Relaxed surfaces of Li2MgSiSe4 (Pmn21)

Miller indices refer to the conventional cell with roughly a = 8.1 Å, b = 7.0 Å, c = 6.6 Å. A slab's termination, or an adsorbate's site, needn't be the most stable one. Unless it was free, the lattice is the bulk crystal's, which may come from another functional.

A (110) slab (8 Li, 4 Mg, 16 Se and 4 Si atoms), relaxed in r2SCAN+rVV10:
32
Lattice="6.5814 0 0 0 10.668 0 0 0 23.8131" pbc="T T F"
Se 0.767 10.158 7.079
Se 3.979 7.347 7.559
Li 6.445 7.909 7.68
Mg 3 9.623 8.153
Se 0.729 2.977 8.347
Li 3.193 3.127 8.398
Si 0.079 0.892 8.732
Se 4.356 0.973 8.824
Se 1.024 6.743 9.578
Si 3.315 6.788 9.648
Li 0.062 4.491 10.206
Se 4.09 4.723 10.158
Se 0.872 0.108 10.772
Li 3.43 0.267 11.082
Se 4.014 8.378 11.141
Mg 0.033 8.374 11.275
Mg 3.324 4.099 12.538
Li 0.139 1.539 12.731
Se 0.723 4.096 12.673
Se 4.163 1.698 13.041
Li 3.353 7.982 13.607
Se 0.799 7.75 13.655
Si 0.024 5.685 14.165
Se 4.315 5.73 14.235
Se 1.066 0.832 14.989
Si 3.37 0.913 15.081
Li 6.484 9.346 15.415
Se 4.019 9.497 15.466
Mg 6.291 2.851 15.66
Li 3.154 4.564 16.133
Se 0.689 5.127 16.254
Se 4.057 2.315 16.734

A (010) slab (8 Li, 4 Mg, 16 Se and 4 Si atoms), relaxed in r2SCAN+rVV10:
32
Lattice="6.5814 0 0 0 7.9392 0 0 0 26.1496" pbc="T T F"
Se 3.968 2.122 7.034
Se 3.968 5.817 7.034
Li 6.413 1.991 7.468
Li 6.413 5.948 7.468
Se 1.037 3.97 8.229
Si 3.335 3.97 8.2
Mg 3.384 0 8.431
Se 0.77 0 8.627
Se 4.067 3.97 10.367
Mg 0.063 3.97 10.587
Si 0.013 0 10.774
Se 4.324 0 10.82
Li 3.316 2.049 11.813
Li 3.316 5.89 11.813
Se 0.783 1.831 11.895
Se 0.783 6.108 11.895
Li 0.025 1.92 14.337
Se 4.074 2.139 14.254
Se 4.074 5.8 14.254
Li 0.025 6.019 14.337
Se 1.033 3.97 15.329
Si 3.304 3.97 15.375
Mg 3.354 0 15.563
Se 0.776 0 15.782
Se 4.061 3.97 17.523
Mg 0.094 3.97 17.719
Si 0.044 0 17.949
Se 4.328 0 17.921
Li 3.122 1.978 18.682
Li 3.122 5.961 18.682
Se 0.677 1.848 19.116
Se 0.677 6.092 19.116

A (101) slab (12 Li, 6 Mg, 24 Se and 6 Si atoms), relaxed in r2SCAN+rVV10 with the first 22 atoms held:
48
Lattice="7.1257 0 0 0 10.3124 0 0 0 29.5204" pbc="T T F"
Se 2.352 0.934 11.425
Se 4.774 6.09 11.425
Mg 1.034 3.04 12.227
Mg 6.092 8.196 12.227
Se 5.805 2.414 12.982
Se 1.321 7.57 12.982
Li 4.783 4.626 13.495
Li 2.342 9.782 13.495
Se 2.352 4.218 14.148
Se 4.774 9.374 14.148
Si 5.893 0.963 14.732
Si 1.233 6.119 14.732
Se 0.913 0.492 15.3
Se 6.212 5.649 15.3
Li 2.342 2.455 15.97
Li 4.783 7.611 15.97
Se 4.774 1.89 16.492
Se 2.352 7.046 16.492
Mg 6.092 3.996 17.294
Mg 1.034 9.152 17.294
Se 1.321 3.37 18.049
Se 5.805 8.526 18.049
Se 1.457 1.138 7.691
Se 5.805 6.326 7.708
Li 2.359 3.468 8.179
Li 4.875 8.377 8.667
Mg 6.76 2.14 9.021
Se 2.408 8.232 9.075
Se 4.546 3.211 9.274
Si 5.719 5.185 9.539
Si 1.481 10.148 9.576
Se 0.768 4.39 10.056
Se 6.33 9.914 10.144
Li 2.294 6.511 10.862
Li 4.694 1.375 11.061
Li 4.837 0.442 18.624
Li 2.451 5.642 18.609
Se 2.35 10.267 19.21
Se 4.997 5.181 19.326
Si 1.205 1.801 19.818
Si 5.935 7.285 19.963
Se 6.168 1.615 20.423
Mg 0.178 4.287 20.475
Se 0.976 6.696 20.471
Li 4.319 3.279 20.807
Li 2.588 8.56 21.103
Se 2.067 2.853 21.608
Se 4.916 8.028 21.724

A (120) slab (16 Li, 8 Mg, 32 Se and 8 Si atoms), relaxed in r2SCAN+rVV10:
64
Lattice="6.5814 0 0 0 17.404 0 0 0 28.383" pbc="T T F"
Se 3.975 4.134 7.111
Li 6.407 4.711 7.446
Se 0.762 7.004 7.549
Mg 3.025 6.16 8.308
Se 3.943 0.784 8.679
Si 3.317 2.935 8.921
Se 1.014 3.055 8.885
Li 6.402 0.92 9.053
Si 0.068 7.814 9.563
Se 4.339 7.868 9.619
Se 0.729 9.912 9.826
Li 3.195 10.068 9.917
Se 3.975 14.44 10.366
Li 6.435 14.681 10.72
Se 4.026 4.005 10.83
Mg 3.36 16.897 10.854
Se 0.75 17.008 10.947
Mg 0.05 4.007 11.066
Se 0.81 6.465 11.302
Li 3.36 6.456 11.49
Li 0.084 10.872 12.034
Se 4.131 11.17 11.988
Se 1.059 13.174 12.217
Si 3.338 13.299 12.225
Si 0.014 0.496 12.907
Se 4.325 0.57 12.97
Li 3.327 2.861 13.005
Se 0.788 2.629 13.156
Li 0.079 7.395 13.586
Se 4.104 7.279 13.738
Mg 3.365 9.789 14.034
Se 0.784 9.74 14.204
Se 4.075 14.203 14.179
Mg 0.074 14.154 14.349
Se 0.814 16.664 14.645
Li 3.369 16.548 14.797
Se 4.079 3.91 15.227
Li 0.036 3.678 15.378
Se 1.035 5.969 15.413
Si 3.305 6.043 15.476
Si 0.048 10.644 16.158
Se 4.35 10.769 16.166
Li 3.375 13.071 16.349
Se 0.84 12.773 16.395
Li 0.069 0.083 16.893
Se 4.1 0.074 17.081
Mg 3.341 2.532 17.317
Se 4.041 6.935 17.436
Mg 0.07 7.046 17.529
Se 0.736 2.534 17.553
Li 3.144 9.262 17.663
Se 0.684 9.503 18.017
Li 6.486 13.875 18.466
Se 4.02 14.031 18.557
Se 1.048 16.075 18.764
Si 3.359 16.13 18.82
Li 3.111 5.619 19.33
Se 4.305 3.484 19.498
Si 0.026 3.605 19.462
Se 0.652 5.756 19.704
Mg 6.316 0.379 20.075
Se 4.053 16.939 20.834
Li 3.116 1.828 20.937
Se 0.685 2.405 21.272

A (001) slab (8 Li, 4 Mg, 16 Se and 4 Si atoms), relaxed in r2SCAN+rVV10 with the first 11 atoms held:
32
Lattice="7.1257 0 0 0 7.9392 0 0 0 27.2288" pbc="T T F"
Si 1.233 0 12.724
Li 4.783 1.939 12.725
Li 4.783 6 12.725
Mg 1.034 3.97 12.76
Se 6.212 0 13.461
Se 2.352 1.837 13.487
Se 2.352 6.102 13.487
Se 5.805 3.97 13.741
Li 2.342 2.031 16.016
Si 5.893 3.97 16.014
Li 2.342 5.908 16.016
Se 6.003 3.97 7.121
Si 5.906 3.97 9.236
Li 2.314 2.138 9.497
Li 2.314 5.801 9.497
Mg 5.924 0 10.041
Se 4.705 2.183 10.216
Se 0.863 3.97 10.25
Se 4.705 5.756 10.216
Se 1.293 0 10.427
Mg 6.139 0 16.096
Se 0.932 3.97 16.706
Se 4.784 2.14 16.801
Se 4.784 5.8 16.801
Se 1.365 0 17.057
Mg 1.51 3.97 19.178
Li 4.626 1.658 19.288
Li 4.626 6.281 19.288
Si 1.161 0 19.353
Se 6.209 0 20.169
Se 2.285 1.815 20.233
Se 2.285 6.124 20.233

A (012) slab (16 Li, 8 Mg, 32 Se and 8 Si atoms), relaxed in r2SCAN+rVV10 with the first 24 atoms held:
64
Lattice="7.9392 0 0 0 15.6976 0 0 0 25.6905" pbc="T T F"
Li 2.031 12.187 10.844
Li 5.908 12.187 10.844
Se 3.97 13.793 10.913
Se 0 13.541 11.338
Se 1.837 4.649 11.54
Se 6.102 4.649 11.54
Li 1.939 2.122 11.867
Li 6 2.122 11.867
Si 3.97 8.963 12.331
Mg 0 8.798 12.448
Se 2.133 10.3 12.556
Se 5.806 10.3 12.556
Se 0 1.134 13.135
Se 3.97 1.621 13.218
Mg 3.97 14.77 13.315
Si 0 14.574 13.365
Li 2.031 5.718 13.831
Li 5.908 5.718 13.831
Se 3.97 7.324 13.901
Se 0 7.072 14.326
Se 1.837 13.878 14.528
Se 6.102 13.878 14.528
Li 1.939 11.351 14.855
Li 6 11.351 14.855
Se 0 14.086 7.213
Se 3.97 14.643 7.231
Se 3.97 5.266 8.014
Si 0 12.132 8.092
Se 0 4.669 8.25
Mg 3.97 12.425 8.283
Li 2.244 3.55 8.557
Li 5.695 3.55 8.557
Li 2.012 6.879 8.563
Li 5.927 6.879 8.563
Se 1.815 10.941 8.563
Se 6.124 10.941 8.563
Si 3.97 15.503 9.266
Mg 0 15.365 9.467
Se 2.133 1.145 9.576
Se 5.806 1.145 9.576
Se 0 7.643 10.112
Se 3.97 8.158 10.225
Si 0 5.401 10.375
Mg 3.97 5.649 10.503
Si 3.97 2.458 15.367
Se 2.043 3.743 15.45
Se 5.896 3.743 15.45
Mg 0 1.966 15.595
Se 0 10.528 16.049
Se 3.97 10.968 16.094
Si 0 8.274 16.314
Mg 3.97 8.369 16.286
Li 2.221 15.219 16.855
Li 5.718 15.219 16.855
Mg 0 13.272 16.98
Se 3.97 1.148 17.13
Li 1.961 5.298 17.292
Li 5.978 5.298 17.292
Se 0 0.218 17.389
Se 1.826 7.704 17.595
Se 6.113 7.704 17.595
Si 3.97 12.357 17.815
Se 2.126 13.18 18.6
Se 5.813 13.18 18.6
